Relaxed structures from a DFT study of AlMe2Cl adsorbed on AlN(0001), with three F for every four top Al atoms

They can include metastable forms and reference structures, such as a clean host or a free molecule. Learned potentials proposed many of the starting structures, and made any amorphous part.

A slab (Al49C2ClF9H15N48), relaxed in r2SCAN+rVV10 with the first 57 atoms held:
124
Lattice="10.7517 0 0 -5.3759 9.3113 0 0 0 32" pbc="T T F"
H 1.787 0.009 5
H -0.885 1.552 5
H 1.787 3.095 5
H 7.163 3.113 5
H 4.49 4.655 5
H 1.787 6.216 5
H 7.163 6.198 5
H -0.885 7.759 5
H 1.787 9.302 5
N 7.169 0.002 6.022
N 4.48 1.552 6.022
N 9.854 1.552 6.023
N 1.793 3.105 6.023
N 7.169 3.102 6.022
N -0.896 4.656 6.022
N 4.478 4.656 6.023
N -3.583 6.209 6.022
N 1.793 6.206 6.023
N -0.898 7.759 6.023
N 4.48 7.759 6.022
N -3.583 9.309 6.023
Al 3.621 0.064 6.586
Al 0.896 1.552 6.617
Al 6.199 1.552 6.586
Al 3.621 3.04 6.586
Al -1.755 3.167 6.586
Al 0.823 4.655 6.586
Al 6.272 4.656 6.617
Al -1.755 6.144 6.586
Al 3.621 6.271 6.586
Al 0.896 7.759 6.617
Al 6.199 7.759 6.586
Al 3.621 9.248 6.586
N 3.584 0 8.481
N 8.96 0 8.481
N 0.896 1.552 8.481
N 6.272 1.552 8.481
N -1.792 3.104 8.481
N 3.584 3.104 8.481
N 0.896 4.656 8.481
N 6.272 4.656 8.481
N -1.792 6.207 8.481
N 3.584 6.207 8.481
N -4.48 7.759 8.481
N 0.896 7.759 8.481
Al 1.792 0 9.069
Al 7.168 0 9.069
Al -0.896 1.552 9.069
Al 4.48 1.552 9.069
Al 1.792 3.104 9.069
Al 7.168 3.104 9.069
Al -0.896 4.656 9.069
Al 4.48 4.656 9.069
Al -3.584 6.207 9.069
Al 1.792 6.207 9.069
Al -0.896 7.759 9.069
Al 4.48 7.759 9.069
N 4.497 1.584 10.917
N 7.179 3.109 10.95
N 4.479 4.672 10.945
N 7.16 6.203 10.947
N -0.893 7.749 10.936
N -3.592 9.304 10.935
N -0.884 1.544 10.966
N 1.786 3.092 10.968
N -0.894 4.653 10.952
N 1.785 6.217 10.965
N 4.474 7.757 10.962
N 1.783 9.296 10.964
Al 3.6 0.024 11.455
Al 3.596 3.122 11.548
Al 0.904 1.524 11.593
Al 6.281 1.557 11.557
Al -1.782 3.099 11.585
Al 0.892 4.662 11.567
Al 6.267 4.653 11.576
Al -1.802 6.199 11.556
Al 3.577 6.21 11.591
Al 0.876 7.754 11.608
Al 6.265 7.751 11.571
Al 3.579 9.308 11.59
N 3.637 0.078 13.268
N 6.278 1.562 13.427
N 3.592 3.139 13.429
N 6.252 4.647 13.443
N -1.814 6.203 13.435
N 0.96 1.48 13.517
N -1.762 3.094 13.468
N 0.903 4.648 13.453
N 3.56 6.21 13.489
N 0.81 7.742 13.533
N 6.272 7.756 13.461
N 3.565 9.309 13.473
Al 1.804 3.085 13.948
Al 4.492 1.576 13.989
Al -1.053 7.815 13.98
Al -3.44 9.21 14.001
Al 7.14 0.021 14.075
Al -0.882 1.529 14.118
Al 7.183 3.099 14.059
Al -0.902 4.662 14.069
Al 4.481 4.666 14.099
Al 1.77 6.2 14.116
Al 7.156 6.188 14.091
Al 4.476 7.772 14.088
F -2.394 8.223 15.265
F 4.2 1.481 15.634
F 7.105 3.065 15.716
F 1.876 3.285 15.711
F -0.766 4.852 15.72
F 7.037 6.004 15.741
F 1.648 9.237 15.738
F -0.712 1.513 15.764
F 4.459 7.65 15.752
H 5.627 4.634 15.926
H 1.616 7.372 15.907
C 4.563 4.535 16.201
C 1.747 6.323 16.232
Al 2.632 4.58 16.646
H 4.632 3.571 16.729
H 0.805 6.093 16.742
H 4.615 5.363 16.933
H 2.49 6.641 16.989
Cl 2.325 4.136 18.649

A slab (Al49C2ClF9H15N48), relaxed in r2SCAN+rVV10 with the first 57 atoms held:
124
Lattice="10.7517 0 0 -5.3759 9.3113 0 0 0 32" pbc="T T F"
H 1.787 0.009 5
H -0.885 1.552 5
H 1.787 3.095 5
H 7.163 3.113 5
H 4.49 4.655 5
H 1.787 6.216 5
H 7.163 6.198 5
H -0.885 7.759 5
H 1.787 9.302 5
N 7.169 0.002 6.022
N 4.48 1.552 6.022
N 9.854 1.552 6.023
N 1.793 3.105 6.023
N 7.169 3.102 6.022
N -0.896 4.656 6.022
N 4.478 4.656 6.023
N -3.583 6.209 6.022
N 1.793 6.206 6.023
N -0.898 7.759 6.023
N 4.48 7.759 6.022
N -3.583 9.309 6.023
Al 3.621 0.064 6.586
Al 0.896 1.552 6.617
Al 6.199 1.552 6.586
Al 3.621 3.04 6.586
Al -1.755 3.167 6.586
Al 0.823 4.655 6.586
Al 6.272 4.656 6.617
Al -1.755 6.144 6.586
Al 3.621 6.271 6.586
Al 0.896 7.759 6.617
Al 6.199 7.759 6.586
Al 3.621 9.248 6.586
N 3.584 0 8.481
N 8.96 0 8.481
N 0.896 1.552 8.481
N 6.272 1.552 8.481
N -1.792 3.104 8.481
N 3.584 3.104 8.481
N 0.896 4.656 8.481
N 6.272 4.656 8.481
N -1.792 6.207 8.481
N 3.584 6.207 8.481
N -4.48 7.759 8.481
N 0.896 7.759 8.481
Al 1.792 0 9.069
Al 7.168 0 9.069
Al -0.896 1.552 9.069
Al 4.48 1.552 9.069
Al 1.792 3.104 9.069
Al 7.168 3.104 9.069
Al -0.896 4.656 9.069
Al 4.48 4.656 9.069
Al -3.584 6.207 9.069
Al 1.792 6.207 9.069
Al -0.896 7.759 9.069
Al 4.48 7.759 9.069
N 7.178 3.104 10.935
N -0.891 4.664 10.949
N 4.447 4.656 10.922
N -3.578 6.204 10.937
N 1.784 6.214 10.942
N 7.167 0.007 10.966
N -0.888 1.554 10.953
N 4.496 1.556 10.961
N 1.781 3.087 10.958
N -0.893 7.764 10.96
N 4.491 7.755 10.956
N -3.586 9.303 10.971
Al 6.242 4.652 11.472
Al 3.587 0.014 11.577
Al 0.892 1.537 11.609
Al 6.286 1.576 11.589
Al -1.779 3.113 11.565
Al 3.574 3.098 11.567
Al 0.901 4.655 11.573
Al -1.791 6.205 11.562
Al 3.569 6.213 11.565
Al 6.279 7.738 11.598
Al 0.902 7.757 11.563
Al 3.599 9.31 11.56
N 6.18 4.641 13.284
N -1.773 3.141 13.444
N 3.572 3.09 13.441
N 0.911 4.66 13.445
N 3.548 6.218 13.439
N 3.601 9.301 13.431
N 3.608 0.022 13.465
N 0.881 1.508 13.507
N 6.335 1.62 13.518
N -1.794 6.22 13.463
N 6.299 7.67 13.507
N 0.9 7.773 13.453
Al 7.208 0.023 13.98
Al 7.205 3.269 14.017
Al 4.45 4.659 13.996
Al 7.167 6.045 14.005
Al -0.902 7.774 13.976
Al 4.498 1.587 14.106
Al 9.826 1.555 14.091
Al 1.784 3.082 14.068
Al -0.866 4.669 14.106
Al 1.787 6.202 14.1
Al 4.484 7.738 14.076
Al -3.571 9.261 14.119
F 7.53 4.662 15.276
F 4.661 4.786 15.646
F 9.443 1.619 15.71
F 1.818 3.152 15.73
F -0.648 4.891 15.746
F -0.627 7.742 15.74
F 4.393 7.792 15.737
F 1.742 9.06 15.737
F -3.424 9.021 15.756
H 2.289 5.117 15.942
Cl 4.688 1.61 16.226
C 1.909 6.121 16.192
H 2.782 6.522 16.728
Al 0.901 7.794 16.661
H 1.163 5.714 16.9
C 0.708 8.153 18.524
H 0.15 9.076 18.69
H 0.176 7.348 19.036
H 1.681 8.262 19.008

A slab (Al48F9H9N48), relaxed in r2SCAN+rVV10 with the first 57 atoms held:
114
Lattice="10.7517 0 0 -5.3759 9.3113 0 0 0 28" pbc="T T F"
H 1.787 0.009 5
H -0.885 1.552 5
H 1.787 3.095 5
H 7.163 3.113 5
H 4.49 4.655 5
H 1.787 6.216 5
H 7.163 6.198 5
H -0.885 7.759 5
H 1.787 9.302 5
N 7.169 0.002 6.022
N 4.48 1.552 6.022
N 9.854 1.552 6.023
N 1.793 3.105 6.023
N 7.169 3.102 6.022
N -0.896 4.656 6.022
N 4.478 4.656 6.023
N -3.583 6.209 6.022
N 1.793 6.206 6.023
N -0.898 7.759 6.023
N 4.48 7.759 6.022
N -3.583 9.309 6.023
Al 3.621 0.064 6.586
Al 0.896 1.552 6.617
Al 6.199 1.552 6.586
Al 3.621 3.04 6.586
Al -1.755 3.167 6.586
Al 0.823 4.655 6.586
Al 6.272 4.656 6.617
Al -1.755 6.144 6.586
Al 3.621 6.271 6.586
Al 0.896 7.759 6.617
Al 6.199 7.759 6.586
Al 3.621 9.248 6.586
N 3.584 0 8.481
N 8.96 0 8.481
N 0.896 1.552 8.481
N 6.272 1.552 8.481
N -1.792 3.104 8.481
N 3.584 3.104 8.481
N 0.896 4.656 8.481
N 6.272 4.656 8.481
N -1.792 6.207 8.481
N 3.584 6.207 8.481
N -4.48 7.759 8.481
N 0.896 7.759 8.481
Al 1.792 0 9.069
Al 7.168 0 9.069
Al -0.896 1.552 9.069
Al 4.48 1.552 9.069
Al 1.792 3.104 9.069
Al 7.168 3.104 9.069
Al -0.896 4.656 9.069
Al 4.48 4.656 9.069
Al -3.584 6.207 9.069
Al 1.792 6.207 9.069
Al -0.896 7.759 9.069
Al 4.48 7.759 9.069
N 4.485 1.548 10.918
N 1.772 3.102 10.912
N -0.926 4.651 10.94
N 4.488 4.661 10.924
N 1.799 0.018 10.963
N 9.85 1.553 10.962
N 7.154 3.1 10.976
N -3.591 6.233 10.961
N 1.811 6.205 10.957
N -0.867 7.743 10.954
N 4.497 7.765 10.977
N 1.786 9.293 10.973
Al 3.573 3.1 11.477
Al 0.873 4.651 11.503
Al 6.262 4.683 11.549
Al -1.761 9.308 11.542
Al 6.246 1.526 11.573
Al 0.891 1.571 11.575
Al 8.954 3.1 11.578
Al -1.797 6.212 11.581
Al 3.613 6.201 11.58
Al 0.913 7.732 11.625
Al -4.464 7.795 11.628
Al 3.582 9.307 11.601
N 3.534 3.101 13.291
N 0.829 4.637 13.341
N 3.678 0.002 13.389
N 6.256 4.689 13.427
N 6.215 1.53 13.476
N 0.894 1.626 13.464
N 8.905 3.098 13.5
N -1.805 6.213 13.454
N 3.658 6.158 13.476
N 3.58 9.31 13.479
N 0.957 7.662 13.557
N -4.419 7.868 13.564
Al 7.089 3.105 13.856
Al 1.932 0.166 14.019
Al 1.827 3.197 14.004
Al 1.864 6.036 13.995
Al 9.853 1.547 14.106
Al 4.383 1.645 14.112
Al 4.474 4.517 14.061
Al -0.914 4.67 14.058
Al -3.575 6.236 14.109
Al -0.885 7.747 14.085
Al 4.495 7.769 14.124
Al 1.793 9.292 14.127
F 2.45 4.555 15.233
F 2.825 1.407 15.263
F 5.023 3.202 15.282
F -0.617 4.689 15.692
F 7.059 5.965 15.742
F -1.114 7.94 15.719
F 7.046 0.187 15.767
F -0.709 1.538 15.752
F 4.32 7.597 15.764

The free adsorbate (AlC2ClH6), relaxed in r2SCAN+rVV10:
10
AlC2ClH6
Al -0.527 -0.119 -0.231
C 0.432 1.392 -0.972
H -0.205 2.279 -1.029
H 0.748 1.179 -1.998
H 1.325 1.65 -0.401
C 0.081 -1.287 1.19
H 1.163 -1.253 1.329
H -0.212 -2.324 1.017
H -0.373 -0.992 2.142
Cl -2.432 -0.525 -1.047
